Relaxed structures: In0.5Ga0.5As0.625P0.375/In0.5Al0.5As on InP(001)

Each layer is strained to the substrate's lattice, and an alloy is one quasirandom cell.

Bulk In0.5Ga0.5As0.625P0.375, strained in its (001) plane (10 As, 8 Ga, 8 In and 6 P atoms), relaxed in r2SCAN+rVV10:
32
Lattice="8.3226 0 0 0 8.3226 0 0 0 11.3738" pbc="T T T"
In 8.247 4.199 0.622
In 8.267 8.287 0.573
Ga 4.249 4.21 0.709
In 4.205 8.288 0.678
As 2.167 4.163 2.009
As 2.041 0.007 2.134
P 6.163 4.274 2.133
As 6.275 8.212 2.258
In 2.067 2.136 3.645
In 6.248 2.16 3.596
In 2.059 6.194 3.637
Ga 6.257 6.155 3.601
P 8.196 6.109 4.982
P 8.302 2.207 5.09
As 4.278 6.221 5.083
As 4.176 2.086 5.2
Ga 8.236 4.191 6.404
In 8.276 8.29 6.366
Ga 4.242 4.189 6.506
Ga 4.211 8.28 6.478
As 2.052 4.261 7.707
P 6.269 4.165 7.82
As 2.155 8.218 7.819
As 6.171 0.004 7.932
In 2.07 2.123 9.227
Ga 6.264 2.167 9.192
Ga 2.056 6.192 9.202
Ga 6.271 6.165 9.175
P 8.313 6.224 10.442
As 4.178 6.129 10.546
P 8.2 2.098 10.551
As 4.29 2.203 10.665

A superlattice of the two layers (12 Al, 39 As, 10 Ga, 26 In and 9 P atoms), relaxed in r2SCAN:
96
Lattice="8.3226 0 0 0 8.3226 0 0 0 34.6226" pbc="T T T"
Ga 4.253 4.211 0.729
In 8.251 4.204 0.689
In 4.198 8.287 0.707
In 8.286 8.281 0.656
As 2.181 4.186 2.048
P 6.154 4.259 2.171
As 2.061 8.313 2.195
As 6.262 8.22 2.295
In 6.242 2.156 3.638
Ga 6.251 6.153 3.627
In 2.077 2.143 3.666
In 2.069 6.191 3.693
P 8.191 6.109 5.005
P 8.309 2.208 5.106
As 4.286 6.22 5.121
As 4.173 2.088 5.232
Ga 8.236 4.189 6.418
In 8.277 8.291 6.38
Ga 4.243 4.189 6.531
Ga 4.212 8.281 6.5
As 2.051 4.261 7.719
P 6.271 4.163 7.832
As 2.155 8.217 7.831
As 6.175 0.006 7.944
In 2.07 2.123 9.231
Ga 6.266 2.168 9.195
Ga 2.055 6.192 9.207
Ga 6.273 6.165 9.178
P 8.312 6.222 10.44
P 8.2 2.099 10.547
As 4.178 6.126 10.543
As 4.292 2.203 10.661
In 8.263 8.288 11.93
In 8.25 4.198 11.986
In 4.208 8.287 12.038
Ga 4.249 4.209 12.075
As 2.164 4.155 13.371
As 2.039 0.015 13.473
P 6.168 4.278 13.492
As 6.275 8.207 13.613
In 6.254 2.158 14.935
In 2.061 2.123 15.002
In 2.051 6.208 14.963
Ga 6.26 6.157 14.961
P 8.212 6.116 16.335
P 8.29 2.194 16.449
As 4.254 6.229 16.416
As 4.188 2.083 16.536
Al 8.277 4.188 17.736
In 8.265 8.285 17.742
Al 4.187 4.191 17.809
Al 4.201 8.285 17.797
As 2.057 4.186 19.044
As 2.168 8.304 19.144
As 6.249 4.256 19.169
As 6.135 8.228 19.285
In 2.107 2.118 20.653
In 6.213 2.118 20.692
In 2.104 6.209 20.69
Al 6.214 6.204 20.671
As 8.208 6.239 22.08
As 0.01 2.077 22.192
As 4.275 6.128 22.178
As 4.149 2.185 22.29
Al 4.19 4.192 23.685
In 8.284 4.194 23.698
In 4.194 8.286 23.684
In 8.282 8.283 23.697
As 2.187 4.277 25.095
As 6.124 4.162 25.208
As 2.08 8.216 25.208
As 6.235 0.002 25.321
In 2.117 2.117 26.596
Al 6.209 2.112 26.603
Al 2.113 6.211 26.59
Al 6.21 6.213 26.598
As 0.002 6.131 27.887
As 8.216 2.185 27.998
As 4.16 6.243 27.996
As 4.274 2.079 28.107
Al 4.192 4.192 29.389
Al 8.291 4.193 29.39
Al 4.189 8.291 29.404
In 8.292 8.287 29.404
As 2.084 4.156 30.667
As 2.192 0.013 30.805
As 6.237 4.28 30.777
As 6.124 8.212 30.896
In 2.138 2.136 32.33
In 6.204 2.12 32.281
In 2.131 6.197 32.295
Al 6.206 6.208 32.303
As 8.228 6.232 33.671
As 8.308 2.091 33.796
As 4.271 6.132 33.818
As 4.201 2.198 33.946
